Relaxed surfaces of LuPd2Cu (Pnma)

Miller indices refer to the conventional cell with roughly a = 7.0 Å, b = 7.1 Å, c = 5.3 Å. A slab's termination, or an adsorbate's site, needn't be the most stable one. Unless it was free, the lattice is the bulk crystal's, which may come from another functional.

A (110) slab (12 Cu, 12 Lu and 24 Pd atoms), relaxed in r2SCAN:
48
Lattice="5.2821 0 0 0 10.0695 0 0 0 28.9873" pbc="T T F"
Cu 3.295 3.198 7.452
Pd 4.771 1.233 7.914
Pd 3.157 5.636 8.13
Lu 3.322 8.47 8.299
Pd 0.722 6.795 8.387
Lu 0.683 3.764 8.56
Pd 2.176 1.255 8.668
Cu 0.698 9.29 8.666
Pd 3.266 3.575 10.04
Cu 4.611 5.701 10.143
Lu 4.631 1.001 10.633
Pd 4.81 8.176 10.632
Pd 2.134 9.323 10.765
Lu 2.011 6.325 10.896
Cu 1.946 1.766 11.179
Pd 0.548 3.838 11.35
Pd 4.759 6.122 12.669
Cu 3.328 8.185 12.656
Lu 3.284 3.542 13.049
Pd 3.112 0.614 13.123
Pd 0.535 1.766 13.294
Lu 0.655 8.855 13.409
Cu 0.689 4.243 13.847
Pd 2.119 6.302 13.832
Cu 4.593 0.62 15.14
Pd 3.163 8.63 15.155
Lu 4.627 6.078 15.578
Pd 4.747 3.097 15.693
Lu 1.998 1.322 15.938
Pd 2.17 4.249 15.864
Cu 1.954 6.748 16.331
Pd 0.523 8.811 16.318
Pd 4.734 1.025 17.638
Cu 3.336 3.097 17.809
Lu 3.271 8.608 18.091
Pd 3.148 5.61 18.223
Lu 0.651 3.863 18.354
Pd 0.472 6.757 18.355
Cu 0.671 9.232 18.845
Pd 2.016 1.289 18.947
Pd 3.106 3.609 20.319
Cu 4.584 5.643 20.322
Lu 4.599 1.099 20.428
Pd 4.56 8.137 20.601
Lu 1.961 6.463 20.688
Pd 2.125 9.297 20.857
Pd 0.511 3.631 21.073
Cu 1.987 1.666 21.535

A (112) slab (20 Cu, 20 Lu and 40 Pd atoms), relaxed in r2SCAN:
80
Lattice="10.0695 0 0 -0.0686 11.3706 0 0 0 26.6266" pbc="T T F"
Pd 0.923 7.845 8.067
Pd 3.864 10.802 8.146
Cu 1.864 0.971 8.171
Cu 4.322 3.721 8.222
Pd 9.449 0.531 8.537
Lu 6.495 0.506 8.729
Cu 0.54 5.53 8.678
Cu 3.311 8.409 8.689
Lu 9.05 3.245 8.797
Pd 1.825 3.375 8.827
Pd 3.068 5.878 8.824
Lu 5.939 6.037 8.908
Lu 8.646 8.847 8.911
Pd 5.804 9.03 8.86
Pd 1.454 10.14 9.443
Pd 3.868 1.659 9.673
Pd 6.265 3.284 9.725
Pd 8.618 6.222 10.002
Cu 9.398 10.696 10.713
Lu 1.365 7.443 10.806
Pd 4.313 7.418 10.825
Cu 6.841 7.846 10.822
Pd 8.26 1.534 10.92
Lu 3.902 10.317 10.924
Lu 1.227 1.465 10.956
Lu 3.653 4.299 11.037
Pd 0.597 4.5 11.074
Pd 6.89 10.356 11.12
Cu 8.16 4.015 11.234
Cu 5.755 1.23 11.274
Pd 6.309 5.562 11.752
Pd 8.93 8.536 11.98
Pd 1.185 10.206 12.31
Pd 3.677 1.79 12.549
Cu 1.774 3.388 13.008
Cu 4.284 6.206 13.034
Pd 9.377 2.896 13.138
Lu 8.963 5.862 13.192
Lu 6.424 2.989 13.258
Pd 1.816 5.858 13.33
Pd 3.184 8.415 13.296
Lu 6.107 8.411 13.434
Lu 8.646 11.284 13.369
Pd 5.762 0.007 13.488
Cu 0.717 8.067 13.593
Cu 3.227 10.885 13.618
Pd 1.392 1.113 14.078
Pd 3.815 4.068 14.317
Pd 6.14 5.737 14.647
Pd 8.761 8.711 14.875
Cu 9.383 1.673 15.353
Cu 6.91 10.258 15.393
Pd 8.18 3.917 15.506
Pd 4.404 9.773 15.552
Lu 1.347 9.974 15.59
Lu 3.842 1.438 15.67
Pd 6.879 1.368 15.707
Lu 1.098 3.956 15.703
Cu 8.229 6.427 15.804
Lu 3.635 6.83 15.821
Pd 0.688 6.855 15.801
Cu 5.672 3.577 15.913
Pd 6.452 8.051 16.624
Pd 8.805 10.989 16.901
Pd 1.201 1.243 16.953
Pd 3.547 4.133 17.184
Lu 6.423 5.426 17.716
Lu 9.13 8.236 17.719
Pd 9.266 5.243 17.766
Pd 1.933 8.395 17.803
Pd 3.175 10.899 17.799
Lu 6.02 11.028 17.83
Lu 8.644 2.396 17.897
Cu 1.69 5.864 17.937
Cu 4.461 8.743 17.948
Pd 5.69 2.372 18.089
Cu 0.678 10.552 18.405
Cu 3.205 1.932 18.455
Pd 1.136 3.471 18.48
Pd 4.077 6.429 18.56

A (221) slab (20 Cu, 20 Lu and 40 Pd atoms), relaxed in r2SCAN:
80
Lattice="10.0695 0 0 5.0005 11.7025 0 0 0 25.9731" pbc="T T F"
Cu 6.978 0.71 8.026
Cu 5.702 9.354 7.968
Pd 8.218 9.716 7.992
Lu 11.374 9.631 8.108
Pd 11.123 3.642 8.314
Pd 11.636 6.378 8.326
Cu 3.38 4.617 8.44
Pd 5.888 4.957 8.363
Pd 4.554 0.27 8.551
Lu 8.77 4.936 8.568
Cu 9.477 7.637 8.634
Pd 13.877 10.842 8.683
Lu 1.624 0.326 8.792
Pd 8.972 1.92 8.855
Pd 6.991 7.49 9.155
Lu 4.131 7.29 9.316
Pd 3.221 2.545 9.884
Lu 6.219 2.615 10.026
Pd 11.241 8.182 10.41
Pd 11.527 11.222 10.381
Cu 10.826 2.466 10.461
Pd 5.788 9.786 10.461
Cu 6.88 5.397 10.571
Lu 8.762 9.65 10.639
Pd 4.393 4.894 10.786
Lu 11.604 5.106 10.847
Cu 13.339 9.49 10.77
Cu 4.363 0.649 11.01
Pd 8.756 3.738 11.077
Pd 9.013 6.626 11.05
Lu 9.049 0.483 11.411
Pd 1.9 0.565 11.593
Pd 3.273 7.304 12.089
Lu 6.24 7.368 12.336
Pd 6.224 1.218 12.628
Pd 6.401 4.078 12.675
Cu 10.858 7.185 12.72
Cu 6.904 10.072 12.725
Lu 3.654 2.7 12.897
Pd 10.792 2.845 12.945
Pd 4.415 9.73 13.028
Lu 11.553 9.875 13.076
Cu 8.303 2.503 13.249
Cu 4.349 5.39 13.254
Pd 8.806 8.497 13.299
Pd 8.983 11.357 13.345
Lu 8.967 5.207 13.637
Pd 11.935 5.271 13.884
Pd 8.307 0.307 14.38
Lu 1.158 0.39 14.563
Pd 6.194 5.949 14.923
Pd 6.451 8.837 14.896
Cu 5.844 0.224 14.963
Lu 3.603 7.469 15.126
Cu 1.868 3.085 15.203
Pd 10.814 7.681 15.187
Lu 6.445 2.925 15.334
Cu 8.327 7.178 15.402
Pd 9.419 2.789 15.512
Cu 4.381 10.109 15.512
Pd 3.68 1.353 15.592
Pd 3.966 4.393 15.563
Lu 8.988 9.96 15.948
Pd 11.986 10.03 16.089
Lu 11.076 5.285 16.657
Pd 8.216 5.085 16.818
Pd 6.235 10.655 17.118
Lu 8.583 0.547 17.181
Pd 1.33 1.733 17.29
Cu 5.73 4.938 17.339
Pd 5.653 0.603 17.422
Lu 6.437 7.639 17.405
Cu 11.827 7.958 17.534
Pd 3.571 6.197 17.647
Pd 9.319 7.618 17.61
Pd 4.084 8.933 17.659
Cu 3.229 0.163 17.947
Lu 3.833 2.944 17.865
Pd 6.989 2.859 17.981
Cu 9.505 3.221 18.005

A (211) slab (16 Cu, 16 Lu and 32 Pd atoms), relaxed in r2SCAN:
64
Lattice="8.885 0 0 2.6047 11.0684 0 0 0 26.0559" pbc="T T F"
Pd 7.358 1.086 7.822
Cu 9.652 7.94 7.794
Cu 3.171 3.207 8.407
Pd 3.131 7.952 8.63
Pd 2.62 0.763 8.653
Pd 0.694 2.841 8.748
Lu 8.137 10.279 8.679
Lu 6.926 4.369 8.999
Cu 5.163 6.643 9.093
Pd 7.608 7.254 9.086
Lu 1.689 5.519 9.256
Pd 5.175 2.074 9.503
Pd 5.534 9.136 9.516
Lu 2.883 10.684 9.473
Cu 7.634 1.891 10.087
Pd 4.177 4.593 10.226
Pd 9.843 8.575 10.205
Cu 3.902 0.14 10.658
Lu 2.329 2.392 11.087
Cu 8.824 6.422 11.139
Pd 8.558 3.945 11.191
Pd 6.333 0.036 11.269
Pd 6.366 5.958 11.338
Lu 3.707 7.614 11.431
Lu 7.273 8.727 11.83
Pd 4.492 10.457 11.919
Pd 1.988 5.249 12.116
Cu 10.942 9.87 12.074
Lu 6.009 2.892 12.245
Pd 8.678 1.296 12.319
Cu 4.405 5.131 12.682
Pd 9.886 7.759 12.99
Pd 4.208 0.73 13.066
Cu 0.804 3.359 13.374
Pd 5.417 7.193 13.737
Lu 8.085 5.598 13.811
Pd 3.221 3.241 13.94
Cu 5.757 9.687 13.982
Pd 3.322 9.101 14.137
Lu 9.426 10.831 14.226
Lu 1.503 0.875 14.625
Pd 7.728 2.531 14.717
Pd 7.762 8.454 14.787
Cu 5.27 2.068 14.917
Pd 5.536 4.544 14.865
Lu 2.881 6.097 14.968
Cu 10.192 8.35 15.398
Pd 1.032 3.897 15.83
Pd 6.856 10.983 15.851
Cu 6.46 6.598 15.969
Pd 11.165 10.422 16.54
Pd 8.919 6.416 16.553
Lu 4.931 8.874 16.583
Lu 3.521 2.97 16.8
Pd 6.486 1.236 16.969
Cu 8.931 1.846 16.962
Lu 7.168 4.121 17.056
Pd 4.516 5.648 17.308
Pd 2.078 0.538 17.426
Pd 2.59 7.727 17.403
Lu 8.562 9.279 17.377
Cu 2.038 5.282 17.649
Pd 6.737 7.403 18.234
Cu 4.443 0.549 18.261

A (122) slab (24 Cu, 24 Lu and 48 Pd atoms), relaxed in r2SCAN:
96
Lattice="8.885 0 0 -3.1401 14.8138 0 0 0 26.5639" pbc="T T F"
Cu 0.025 8.698 7.795
Cu 0.737 5.011 7.862
Pd 6.347 8.616 7.947
Lu -0.691 13.36 7.947
Lu 1.691 2.3 7.995
Pd 5.552 11.566 8.067
Pd 4.013 0.844 8.165
Cu 5.166 3.105 8.247
Pd 2.035 7.142 8.244
Cu 4.599 6.756 8.281
Pd 0.92 11.07 8.282
Pd 5.441 14.544 8.425
Pd 3.167 4.599 8.456
Pd 7.614 3.716 8.718
Lu 3.703 9.475 8.859
Lu 2.993 13.222 8.926
Lu -0.876 6.533 9.622
Pd 6.355 1.317 9.688
Lu -1.499 10.231 9.849
Cu -0.118 1.802 9.887
Pd 5.471 4.989 9.972
Cu -2.45 12.94 9.988
Pd 1.949 0.394 10.114
Pd 0.961 8.778 10.135
Pd 1.03 4.09 10.239
Pd 5.403 7.828 10.447
Cu 2.01 11.071 10.535
Pd 0.017 12.593 10.519
Cu 1.272 14.775 10.47
Pd 4.454 11.623 10.714
Lu 3.761 2.741 10.767
Lu 2.896 6.393 10.779
Lu 7.289 3.418 11.681
Lu 4.957 14.546 11.705
Pd 3.262 9.263 11.808
Cu 6.494 6.125 11.989
Cu 5.695 9.797 11.989
Pd 2.373 13.084 12.025
Pd -1.149 8.34 12.105
Pd 0.945 2.008 12.211
Pd -2.103 12.106 12.324
Pd 0.049 5.742 12.386
Pd 5.472 1.091 12.46
Cu 2.057 4.266 12.526
Cu 1.287 7.931 12.497
Pd 4.504 4.813 12.721
Lu 0.544 10.694 12.874
Lu -0.266 14.47 12.874
Lu 4.94 7.65 13.69
Lu 4.13 11.427 13.69
Pd 3.311 2.493 13.843
Cu 5.757 3.04 14.038
Pd 2.342 6.215 14.104
Cu 3.387 14.189 14.067
Pd 7.765 1.564 14.178
Pd -2.108 10.014 14.24
Pd 6.87 5.299 14.353
Pd 2.301 9.036 14.538
Pd 5.823 13.78 14.459
Cu 1.32 1.182 14.575
Cu -1.021 12.323 14.575
Pd 1.412 12.857 14.756
Lu 0.525 3.888 14.883
Lu -0.283 7.574 14.859
Lu 4.918 0.914 15.785
Lu 4.053 4.566 15.797
Pd 0.22 10.498 15.85
Pd 4.657 9.527 16.045
Cu 2.664 11.05 16.028
Cu 3.402 7.345 16.094
Pd -0.729 14.292 16.117
Pd 6.784 3.217 16.325
Pd 5.865 6.912 16.45
Pd 3.712 13.342 16.429
Pd 2.343 2.318 16.592
Cu -1.761 9.18 16.576
Cu -0.953 5.504 16.677
Lu 6.172 11.89 16.715
Lu 8.69 0.774 16.942
Pd 1.459 5.99 16.876
Lu 1.681 8.898 17.638
Lu 0.971 12.646 17.705
Pd 0.2 3.59 17.846
Pd 4.647 2.707 18.108
Pd -0.767 7.576 18.139
Pd 5.779 0.165 18.32
Cu 3.215 0.551 18.283
Cu 2.648 4.202 18.317
Pd 3.754 11.05 18.282
Pd 3.801 6.463 18.399
Pd -0.878 10.554 18.497
Lu 6.123 5.006 18.569
Lu 5.365 8.76 18.617
Pd -1.673 13.504 18.617
Cu 7.077 2.295 18.702
Cu 4.649 13.422 18.769

A (301) slab (20 Cu, 20 Lu and 40 Pd atoms), relaxed in r2SCAN:
80
Lattice="7.1444 0 0 0 17.3624 0 0 0 25.1653" pbc="T T F"
Cu 5.358 1.515 7.584
Lu 5.358 4.338 8.049
Pd 3.969 7.056 7.96
Pd 6.748 7.056 7.96
Cu 5.358 11.434 8.027
Cu 1.786 15.652 8.159
Pd 0.373 10.116 8.295
Pd 3.2 10.116 8.295
Lu 1.786 12.734 8.404
Pd 0.321 2.502 8.543
Pd 3.252 2.502 8.543
Cu 1.786 8.089 8.588
Lu 5.358 14.34 8.566
Pd 3.866 17.083 8.561
Pd 6.851 17.083 8.561
Lu 1.786 5.275 8.807
Lu 5.358 9.131 9.841
Cu 5.358 6.303 9.874
Pd 3.947 12.178 9.996
Pd 6.77 12.178 9.996
Pd 0.371 14.92 10.217
Pd 3.201 14.92 10.217
Lu 1.786 0.259 10.376
Cu 5.358 16.285 10.429
Lu 5.358 1.691 10.455
Cu 1.786 3.025 10.521
Pd 3.906 4.385 10.581
Pd 6.811 4.385 10.581
Pd 0.391 7.238 10.655
Pd 3.181 7.238 10.655
Lu 1.786 10.088 10.815
Cu 1.786 13.006 11.104
Cu 5.358 11.084 11.842
Lu 5.358 13.964 12.108
Pd 3.876 16.926 12.319
Pd 6.84 16.926 12.319
Pd 0.357 2.369 12.528
Pd 3.216 2.369 12.528
Cu 5.358 3.69 12.533
Lu 1.786 5.091 12.517
Lu 5.358 6.471 12.648
Cu 1.786 7.872 12.632
Pd 3.929 9.193 12.637
Pd 6.788 9.193 12.637
Pd 0.304 11.999 12.847
Pd 3.268 11.999 12.847
Lu 1.786 14.961 13.057
Cu 1.786 0.478 13.324
Cu 5.358 15.919 14.061
Lu 5.358 1.474 14.35
Pd 3.964 4.324 14.511
Pd 6.753 4.324 14.511
Pd 0.334 7.178 14.584
Pd 3.238 7.178 14.584
Cu 5.358 8.537 14.644
Lu 1.786 9.872 14.711
Cu 1.786 12.64 14.736
Lu 5.358 11.303 14.789
Pd 3.944 14.005 14.949
Pd 6.773 14.005 14.949
Pd 0.375 16.747 15.169
Pd 3.198 16.747 15.169
Lu 1.786 2.432 15.324
Cu 1.786 5.259 15.291
Lu 5.358 6.287 16.358
Cu 5.358 3.473 16.577
Pd 3.893 9.06 16.623
Pd 6.824 9.06 16.623
Pd 0.294 11.842 16.604
Pd 3.279 11.842 16.604
Lu 1.786 14.584 16.599
Lu 5.358 16.191 16.761
Pd 3.945 1.446 16.871
Pd 6.772 1.446 16.871
Cu 5.358 13.273 17.006
Cu 1.786 0.128 17.138
Lu 1.786 7.224 17.117
Pd 0.397 4.507 17.205
Pd 3.176 4.507 17.205
Cu 1.786 10.048 17.581

A (021) slab (16 Cu, 16 Lu and 32 Pd atoms), relaxed in r2SCAN:
64
Lattice="7.0959 0 0 0 12.7531 0 0 0 27.3935" pbc="T T F"
Pd 0.971 9.502 7.943
Cu 0.347 7.11 8.277
Pd 5.262 8.845 8.641
Lu 3.757 12.364 8.646
Pd 2.872 7.422 8.663
Cu 6.36 11.124 8.731
Pd 2.11 1.842 9.06
Lu 3.198 4.701 9.137
Pd 5.425 6.239 9.425
Cu 2.935 9.848 9.411
Lu 6.855 3.569 9.933
Pd 1.396 11.853 9.929
Pd 5.929 0.458 10.009
Cu 4.282 2.318 10.186
Pd 1.166 5.938 10.399
Lu 0.246 8.94 10.474
Pd 4.876 10.682 10.823
Cu 0.878 1.259 11.145
Lu 3.796 7.81 11.229
Pd 2.211 3.319 11.486
Pd 4.784 4.509 11.505
Cu 6.296 6.546 11.828
Lu 3.395 0.33 11.985
Pd 2.322 10.186 11.998
Pd 5.79 2.041 12.346
Cu 2.648 5.554 12.487
Lu 6.905 11.908 12.605
Pd 1.315 7.585 12.894
Pd 5.857 8.801 12.96
Cu 4.414 10.792 13.331
Lu 0.165 4.438 13.351
Pd 1.211 1.584 13.605
Pd 4.759 6.234 13.789
Lu 3.713 3.38 14.042
Cu 0.866 9.78 14.063
Pd 2.309 11.77 14.434
Pd 4.863 0.233 14.5
Lu 3.357 8.663 14.788
Cu 6.196 2.264 14.906
Pd 2.242 5.777 15.047
Lu 6.943 7.488 15.408
Pd 5.87 10.386 15.395
Cu 2.748 1.272 15.565
Pd 1.236 3.309 15.888
Pd 5.759 4.499 15.907
Lu 0.248 0.008 16.165
Cu 4.426 6.559 16.248
Pd 1.328 9.889 16.57
Lu 3.794 11.632 16.919
Pd 4.714 1.881 16.994
Cu 0.734 5.5 17.207
Pd 2.381 7.36 17.384
Lu 3.308 4.249 17.461
Pd 4.944 8.718 17.464
Pd 1.877 1.579 17.968
Cu 6.483 10.724 17.983
Lu 6.746 3.117 18.256
Pd 5.658 5.976 18.333
Pd 6.42 0.396 18.731
Lu 0.209 8.207 18.748
Cu 2.812 9.447 18.663
Pd 1.714 11.727 18.753
Cu 3.894 0.708 19.117
Pd 4.519 11.069 19.451

A (101) slab (12 Cu, 12 Lu and 24 Pd atoms), relaxed in r2SCAN:
48
Lattice="7.1444 0 0 0 8.846 0 0 0 27.1549" pbc="T T F"
Lu 5.358 8.185 7.899
Cu 1.786 0.51 8.196
Lu 1.786 3.392 8.183
Pd 4.01 5.694 8.243
Pd 6.707 5.694 8.243
Cu 5.358 3.703 8.984
Pd 3.867 1.679 9.077
Pd 6.85 1.679 9.077
Cu 1.786 5.902 9.291
Pd 0.353 7.885 9.736
Pd 3.219 7.885 9.736
Cu 5.358 0.136 10.449
Pd 0.326 4.085 10.493
Pd 3.246 4.085 10.493
Lu 5.358 6.081 10.781
Lu 1.786 1.327 11.068
Lu 5.358 2.516 11.821
Lu 1.786 6.525 12.08
Pd 3.9 8.631 12.412
Pd 6.817 8.631 12.412
Cu 1.786 3.697 12.513
Pd 3.922 4.803 13.229
Pd 6.795 4.803 13.229
Cu 5.358 6.844 13.456
Cu 1.786 0.08 13.699
Pd 0.349 2.121 13.926
Pd 3.223 2.121 13.926
Cu 5.358 3.227 14.642
Pd 0.328 7.139 14.743
Pd 3.245 7.139 14.743
Lu 5.358 0.399 15.075
Lu 1.786 4.408 15.334
Lu 5.358 5.596 16.087
Lu 1.786 0.843 16.374
Pd 3.898 2.838 16.662
Pd 6.818 2.838 16.662
Cu 1.786 6.788 16.706
Pd 3.925 7.885 17.419
Pd 6.791 7.885 17.419
Cu 5.358 1.021 17.864
Pd 0.295 5.245 18.078
Pd 3.278 5.245 18.078
Cu 1.786 3.221 18.171
Pd 0.438 1.229 18.912
Pd 3.135 1.229 18.912
Lu 5.358 3.532 18.972
Cu 5.358 6.413 18.959
Lu 1.786 7.585 19.255

A (010) slab (8 Cu, 8 Lu and 16 Pd atoms), relaxed in r2SCAN with the first 12 atoms held:
32
Lattice="5.2821 0 0 0 7.0959 0 0 0 29.5288" pbc="T T F"
Pd 0.529 2.251 12.635
Pd 2.112 5.799 12.635
Pd 3.17 1.297 13.322
Pd 4.753 4.845 13.322
Lu 0.65 0.206 14.764
Cu 4.595 2.764 14.764
Lu 1.991 3.754 14.764
Cu 3.329 6.312 14.764
Pd 3.17 1.297 16.207
Pd 4.753 4.845 16.207
Pd 0.529 2.251 16.894
Pd 2.112 5.799 16.894
Lu 1.707 3.836 8.259
Cu 4.973 6.86 8.665
Pd 4.331 4.441 9.038
Pd 3.118 1.614 9.114
Pd 2.123 6.087 9.56
Pd 0.392 2.054 9.702
Cu 0.725 4.351 11.008
Cu 1.95 0.813 11.213
Lu 4.61 6.857 11.329
Lu 3.291 3.336 11.388
Lu 4.632 6.884 18.14
Lu 3.313 3.309 18.2
Cu 0.691 4.361 18.316
Cu 1.916 0.803 18.52
Pd 2.249 5.602 19.826
Pd 0.518 2.539 19.969
Pd 4.805 5.162 20.414
Pd 3.592 0.893 20.491
Cu 2.95 3.312 20.864
Lu 0.934 0.288 21.27

A (121) slab (16 Cu, 16 Lu and 32 Pd atoms), relaxed in r2SCAN:
64
Lattice="8.846 0 0 -2.5381 11.0839 0 0 0 26.2721" pbc="T T F"
Cu 8.324 2.041 7.594
Pd 6.561 3.787 8.115
Cu 3.175 0.96 8.197
Pd 0.635 9.562 8.69
Pd 1.545 2.768 8.769
Lu 5.932 0.901 8.94
Lu 5.006 6.117 9.041
Pd -1.446 7.843 9.025
Pd 4.691 8.898 9.132
Pd 4.186 2.993 9.416
Lu -0.263 5.275 9.493
Pd 2.237 7.369 9.548
Lu -1.763 11.025 9.46
Cu 2.527 4.903 9.589
Pd 8.034 2.284 10.054
Cu 2.6 9.735 10.262
Cu 6.195 4 10.543
Pd 3.429 0.492 10.681
Cu 6.241 8.843 11.042
Pd 6.574 6.377 11.318
Pd 4.637 10.847 11.266
Lu 0.223 8.563 11.36
Lu 1.85 2.85 11.551
Pd 4.127 4.853 11.659
Pd 1.485 5.788 11.745
Lu 3.84 7.802 11.991
Lu 5.474 2.029 12.305
Pd -0.8 4.118 12.258
Pd -1.488 10.742 12.285
Cu 8.334 1.644 12.477
Pd 2.298 10.15 12.781
Cu 3.044 0.856 13.138
Cu -0.506 6.481 13.134
Pd 6.548 8.27 13.492
Cu 3.051 5.693 13.795
Pd 3.338 3.219 14.014
Lu 5.91 5.307 13.967
Pd 1.488 7.679 13.987
Lu 5.006 10.618 14.282
Pd 1.053 1.548 14.527
Pd 7.257 2.483 14.614
Lu 0.688 4.487 14.721
Lu -0.223 9.858 14.912
Pd 4.81 0.96 14.954
Pd 4.209 7.574 15.006
Cu 2.605 9.577 15.23
Pd -0.891 6.845 15.592
Cu 5.189 3.337 15.729
Cu 6.246 8.685 16.01
Pd 3.35 5.053 16.218
Cu 0.011 2.434 16.683
Pd -2.237 11.051 16.725
Lu 2.801 2.061 16.779
Lu 1.763 7.396 16.812
Pd 7.198 4.344 16.857
Pd 4.155 9.522 17.14
Lu 6.378 1.219 17.231
Pd 1.446 10.577 17.247
Lu 5.452 6.435 17.333
Pd 0.993 4.569 17.503
Pd -0.635 8.859 17.582
Cu -0.637 6.377 18.075
Pd 4.823 3.55 18.157
Cu 3.06 5.296 18.678

A (102) slab (20 Cu, 20 Lu and 40 Pd atoms), relaxed in r2SCAN:
80
Lattice="7.1444 0 0 0 15.1429 0 0 0 26.9759" pbc="T T F"
Cu 1.786 10.288 7.53
Cu 1.786 14.045 7.617
Lu 1.786 1.741 8.301
Lu 1.786 5.725 8.303
Pd 0.324 8.398 8.378
Pd 3.248 8.398 8.378
Pd 0.416 12.104 8.609
Pd 3.156 12.104 8.609
Pd 3.842 14.929 8.784
Pd 6.874 14.929 8.784
Pd 3.957 3.946 8.854
Pd 6.759 3.946 8.854
Cu 5.358 1.799 9.121
Lu 5.358 6.524 9.132
Lu 5.358 10.208 9.088
Cu 5.358 13.002 9.286
Cu 1.786 3.724 10.174
Cu 1.786 7.578 10.22
Lu 1.786 10.379 10.426
Lu 1.786 14.109 10.504
Pd 0.281 1.742 10.71
Pd 3.291 1.742 10.71
Pd 0.363 5.625 11.007
Pd 3.209 5.625 11.007
Pd 3.947 8.399 11.11
Pd 6.769 8.399 11.11
Pd 3.934 12.321 11.301
Pd 6.783 12.321 11.301
Lu 5.358 3.607 11.505
Lu 5.358 14.951 11.468
Cu 5.358 10.313 11.853
Cu 5.358 6.456 11.951
Cu 1.786 0.892 12.549
Cu 1.786 12.235 12.645
Lu 1.786 3.704 12.959
Lu 1.786 7.509 13.022
Pd 0.336 10.247 13.179
Pd 3.236 10.247 13.179
Pd 0.352 14.126 13.435
Pd 3.22 14.126 13.435
Pd 3.924 1.736 13.541
Pd 6.792 1.736 13.541
Pd 3.909 5.616 13.797
Pd 6.808 5.616 13.797
Lu 5.358 8.353 13.954
Lu 5.358 12.159 14.017
Cu 5.358 3.628 14.331
Cu 5.358 14.971 14.427
Cu 1.786 9.407 15.025
Cu 1.786 5.55 15.123
Lu 1.786 0.912 15.508
Lu 1.786 12.256 15.471
Pd 0.362 3.541 15.675
Pd 3.211 3.541 15.675
Pd 0.375 7.463 15.866
Pd 3.197 7.463 15.866
Pd 3.936 10.238 15.969
Pd 6.781 10.238 15.969
Pd 3.853 14.121 16.266
Pd 6.863 14.121 16.266
Lu 5.358 1.754 16.472
Lu 5.358 5.484 16.55
Cu 5.358 8.285 16.756
Cu 5.358 12.139 16.802
Cu 1.786 2.86 17.69
Lu 1.786 9.339 17.844
Lu 1.786 5.655 17.888
Cu 1.786 14.063 17.855
Pd 0.385 11.916 18.122
Pd 3.187 11.916 18.122
Pd 0.27 0.934 18.192
Pd 3.302 0.934 18.192
Pd 3.988 3.759 18.367
Pd 6.728 3.759 18.367
Pd 3.896 7.465 18.598
Pd 6.821 7.465 18.598
Lu 5.358 10.137 18.673
Lu 5.358 14.122 18.674
Cu 5.358 1.818 19.359
Cu 5.358 5.574 19.446

A (211) slab (16 Cu, 16 Lu and 32 Pd atoms), relaxed in r2SCAN:
64
Lattice="8.885 0 0 2.6047 11.0684 0 0 0 26.2075" pbc="T T F"
Pd 3.941 0.913 7.703
Cu 0.818 3.448 7.848
Cu 5.846 9.729 8.383
Pd 3.168 3.428 8.72
Pd 5.326 7.299 8.731
Lu 8.034 5.669 8.798
Pd 3.411 9.303 8.886
Lu 9.341 10.975 9.038
Pd 7.686 2.746 9.175
Lu 1.655 0.982 9.278
Cu 5.26 2.22 9.278
Pd 5.556 4.641 9.632
Pd 7.723 8.584 9.638
Lu 2.995 6.171 9.668
Cu 10.188 8.407 9.894
Pd 1.002 4.056 10.269
Pd 4.149 0.07 10.352
Cu 6.512 6.661 10.802
Pd 11.14 10.44 11.139
Cu 8.836 1.856 11.223
Pd 8.984 6.6 11.229
Lu 4.996 8.958 11.191
Pd 6.386 1.405 11.475
Lu 3.712 3.045 11.558
Lu 7.307 4.162 11.931
Pd 4.486 5.924 12.025
Pd 2.001 0.715 12.184
Cu 2.04 5.343 12.172
Pd 2.404 7.857 12.262
Lu 8.658 9.412 12.282
Cu 4.442 0.542 12.813
Pd 0.969 3.23 13.034
Pd 6.845 7.229 13.173
Cu 3.372 9.918 13.394
Lu 8.041 1.047 13.925
Pd 5.41 2.602 13.946
Cu 5.774 5.116 14.036
Pd 5.813 9.745 14.024
Pd 3.328 4.536 14.182
Lu 9.392 6.297 14.276
Lu 4.102 7.414 14.649
Pd 10.313 9.054 14.733
Lu 2.818 1.501 15.016
Pd 7.715 3.86 14.978
Cu 7.863 8.603 14.985
Pd 5.559 0.019 15.069
Cu 1.302 3.799 15.406
Pd 6.812 6.404 15.939
Pd 3.665 10.389 15.856
Cu 6.511 2.053 16.314
Lu 4.819 4.288 16.539
Pd 8.976 1.876 16.569
Pd 2.258 5.818 16.576
Cu 2.554 8.24 16.93
Lu 6.159 9.478 16.93
Pd 9.013 7.714 17.032
Lu 9.963 10.553 17.169
Pd 4.403 1.157 17.321
Lu 8.665 4.79 17.409
Pd 2.488 3.16 17.477
Pd 4.646 7.032 17.487
Cu 1.968 0.73 17.825
Cu 6.996 7.011 18.36
Pd 3.873 9.546 18.505
